Relaxed structures from a DFT study of Al on Ge's site in Ge (Fd-3m)

They can include metastable forms and reference structures, such as a clean host or a free molecule. Learned potentials proposed many of the starting structures, and made any amorphous part.

A periodic cell (AlGe255, charge -1), relaxed in r2SCAN:
256
Lattice="-11.352 11.352 11.352 11.352 -11.352 11.352 11.352 11.352 -11.352" pbc="T T T"
Ge 11.352 11.349 -8.515
Ge 7.097 7.094 -7.094
Ge 9.933 9.93 -7.094
Ge 7.094 12.771 -7.094
Ge 14.213 5.677 -5.675
Ge 5.677 8.512 -5.677
Ge 11.357 8.507 -5.681
Ge 8.515 11.351 -5.677
Ge 5.675 14.189 -5.673
Ge 7.097 4.257 -4.258
Ge 9.934 7.093 -4.259
Ge 7.094 9.933 -4.257
Ge 12.77 9.93 -4.258
Ge 4.256 12.772 -4.252
Ge 2.837 2.838 -2.838
Ge 8.507 2.836 -2.831
Ge 5.677 5.675 -2.839
Ge 11.357 5.671 -2.844
Ge 8.515 8.512 -2.84
Ge 5.677 11.35 -2.836
Ge 2.837 14.19 -2.829
Ge 5.67 17.023 -2.831
Ge 1.419 1.418 -1.418
Ge 7.09 1.419 -1.414
Ge 4.256 4.258 -1.418
Ge 9.933 4.257 -1.421
Ge 15.608 4.256 -1.424
Ge 1.418 7.098 -1.418
Ge 7.095 7.095 -1.419
Ge 12.77 7.094 -1.421
Ge 4.252 9.925 -1.427
Ge 9.933 9.933 -1.419
Ge 1.42 12.773 -1.404
Ge 7.102 12.776 -1.427
Ge 4.255 15.607 -1.404
Ge 2.836 -0.003 0.001
Ge 8.512 -0.001 0.002
Ge 14.188 0.001 -0.002
Ge 19.864 0.001 -0.001
Ge 0.003 2.838 0.004
Ge 5.672 2.838 0.004
Ge 11.352 2.837 -0.002
Ge 17.027 2.839 -0.002
Ge 2.838 5.679 0.001
Ge 8.515 5.675 -0.001
Ge 14.19 5.675 -0.002
Ge 0.005 8.521 0.006
Ge 5.677 8.516 -0.001
Ge 11.353 8.512 -0.001
Ge 2.861 11.351 -0.001
Ge 8.512 11.35 -0.001
Ge -0.002 14.213 -0.001
Ge 5.676 14.167 -0.001
Ge 2.814 17.029 -0.001
Ge 12.771 -1.419 1.418
Ge 18.442 -1.414 1.42
Ge -1.419 1.418 1.42
Ge 4.255 1.417 1.421
Ge 9.933 1.419 1.418
Ge 15.607 1.421 1.418
Ge 1.42 4.259 1.421
Ge 7.094 4.258 1.42
Ge 12.772 4.255 1.418
Ge -1.419 7.098 1.419
Ge 4.256 7.1 1.42
Ge 9.937 7.09 1.42
Ge 1.42 9.947 1.421
Ge 7.102 9.925 1.424
Ge -1.405 12.773 1.421
Ge 4.253 12.774 1.423
Ge 9.927 12.772 1.42
Ge 1.422 15.605 1.423
Ge 7.08 15.607 1.421
Ge 4.255 18.433 1.421
Ge 1.419 21.28 1.42
Ge 8.52 -2.831 2.841
Ge 14.189 -2.838 2.838
Ge 19.859 -2.831 2.836
Ge 5.675 -0.003 2.839
Ge 11.355 0.003 2.839
Ge 17.024 0.003 2.838
Ge -2.839 2.838 2.838
Ge 2.837 2.838 2.838
Ge 8.513 2.838 2.838
Ge 14.189 2.838 2.838
Ge 0 5.679 2.839
Ge 5.675 5.679 2.837
Ge 11.355 5.673 2.838
Ge 17.024 5.673 2.839
Ge 2.837 8.522 2.838
Ge 8.52 8.507 2.836
Ge 5.676 11.351 2.815
Ge 11.349 11.353 2.837
Ge -2.83 14.19 2.838
Al 2.837 14.19 2.838
Ge 8.505 14.19 2.838
Ge -0.002 17.029 2.815
Ge 2.837 19.857 2.838
Ge -0.002 11.351 2.862
Ge 12.769 -4.257 4.257
Ge 7.102 -4.249 4.253
Ge 4.256 -1.424 4.257
Ge 9.937 -1.414 4.257
Ge 15.608 -1.419 4.258
Ge 1.42 1.417 4.256
Ge 7.094 1.418 4.257
Ge 12.772 1.421 4.259
Ge -1.419 4.258 4.257
Ge 4.255 4.259 4.256
Ge 9.933 4.257 4.258
Ge 15.607 4.255 4.259
Ge 1.419 7.1 4.257
Ge 7.093 7.098 4.258
Ge 12.771 7.095 4.258
Ge -1.427 9.925 4.253
Ge 4.255 9.947 4.256
Ge 9.93 9.934 4.258
Ge -4.253 12.772 4.257
Ge 1.422 12.774 4.254
Ge 7.08 12.773 4.256
Ge -1.405 15.607 4.256
Ge 4.253 15.605 4.254
Ge 1.42 18.433 4.256
Ge 8.512 -5.674 5.678
Ge 5.677 -2.84 5.678
Ge 11.353 -2.836 5.678
Ge 2.838 -0.003 5.676
Ge 8.515 0.001 5.678
Ge 14.19 0.001 5.679
Ge 0.003 2.838 5.673
Ge 5.672 2.838 5.673
Ge 11.352 2.839 5.679
Ge -2.84 5.675 5.678
Ge 2.836 5.679 5.676
Ge 8.512 5.677 5.675
Ge 14.188 5.675 5.679
Ge -5.678 8.512 5.678
Ge -0.002 8.516 5.678
Ge 5.67 8.521 5.671
Ge 11.35 8.516 5.675
Ge -2.837 11.35 5.678
Ge 2.814 11.351 5.677
Ge 8.507 11.357 5.671
Ge -5.674 14.189 5.676
Ge -0.002 14.167 5.677
Ge 5.676 14.213 5.677
Ge -2.832 17.023 5.671
Ge 7.102 -7.1 7.103
Ge 12.769 -7.095 7.095
Ge 9.933 -4.257 7.095
Ge 15.608 -4.262 7.09
Ge 4.252 -4.249 7.103
Ge 7.095 -1.419 7.095
Ge 12.77 -1.418 7.098
Ge -1.415 1.419 7.09
Ge 4.256 1.418 7.095
Ge 9.933 1.419 7.098
Ge -4.259 4.257 7.098
Ge 1.419 4.258 7.095
Ge 7.09 4.257 7.09
Ge 12.771 4.256 7.1
Ge -7.095 7.094 7.098
Ge -1.42 7.095 7.095
Ge 4.257 7.098 7.094
Ge 9.932 7.095 7.095
Ge -4.258 9.933 7.095
Ge 1.423 9.925 7.103
Ge 7.092 9.935 7.093
Ge -7.095 12.771 7.095
Ge -1.427 12.776 7.103
Ge 4.255 12.773 7.081
Ge 9.93 12.771 7.094
Ge 1.42 15.607 7.081
Ge 8.52 -8.512 8.521
Ge 5.677 -5.674 8.513
Ge 11.353 -5.675 8.516
Ge 2.84 -2.831 8.521
Ge 8.515 -2.836 8.516
Ge 14.192 -2.845 8.508
Ge 0.001 -0.001 8.513
Ge 5.677 0.001 8.516
Ge 11.357 0.005 8.521
Ge -2.832 2.836 8.508
Ge 2.837 2.838 8.514
Ge 8.507 2.84 8.508
Ge -0.002 5.675 8.516
Ge 5.674 5.677 8.513
Ge 11.35 5.678 8.516
Ge -2.841 8.512 8.516
Ge 2.835 8.507 8.521
Ge 8.511 8.516 8.512
Ge -5.678 11.35 8.516
Ge -0.002 11.35 8.513
Ge 5.67 11.357 8.508
Ge 2.837 14.19 8.506
Ge 9.937 -7.095 9.938
Ge 7.095 -4.257 9.934
Ge 4.256 -1.414 9.938
Ge 9.934 -1.417 9.935
Ge 1.417 1.419 9.934
Ge 7.097 1.419 9.934
Ge -1.422 4.257 9.934
Ge 4.257 4.257 9.934
Ge 9.925 4.252 9.925
Ge -4.26 7.093 9.935
Ge 1.419 7.09 9.938
Ge 7.094 7.095 9.933
Ge 12.775 7.103 9.925
Ge -7.095 9.93 9.934
Ge -1.42 9.933 9.934
Ge 4.257 9.934 9.931
Ge 9.932 9.933 9.933
Ge 1.419 12.772 9.928
Ge 7.093 12.771 9.931
Ge 8.515 -5.675 11.353
Ge 5.677 -2.836 11.353
Ge 2.838 0.003 11.356
Ge 8.52 0.005 11.358
Ge -0.003 2.837 11.353
Ge 5.678 2.839 11.353
Ge -2.845 5.671 11.358
Ge 2.837 5.673 11.356
Ge 8.515 5.678 11.351
Ge -5.682 8.507 11.358
Ge -0.002 8.512 11.353
Ge 5.674 8.516 11.351
Ge 11.35 8.512 11.351
Ge 7.094 -7.095 12.77
Ge 4.256 -4.257 12.77
Ge 1.417 -1.419 12.772
Ge 7.097 -1.418 12.771
Ge 4.258 1.421 12.773
Ge 1.417 4.255 12.773
Ge 7.099 4.256 12.772
Ge -1.422 7.094 12.771
Ge 4.257 7.095 12.772
Ge 9.925 7.103 12.776
Ge -4.259 9.93 12.771
Ge 2.837 -2.838 14.19
Ge 8.507 -2.845 14.193
Ge 5.678 0.001 14.191
Ge 2.837 2.838 14.19
Ge -5.676 5.677 14.214
Ge -0.003 5.675 14.191
Ge 5.678 5.675 14.189
Ge 7.09 -4.262 15.609
Ge 4.257 -1.419 15.609
Ge 1.417 1.421 15.608
Ge -1.425 4.256 15.608
Ge 4.258 4.255 15.608
Ge 2.837 0.003 17.025
Ge -0.003 2.839 17.028
Ge 2.838 5.673 17.025
Ge 1.419 -1.414 18.442
Ge 2.835 -2.831 19.86
Ge -0.002 0.001 19.864
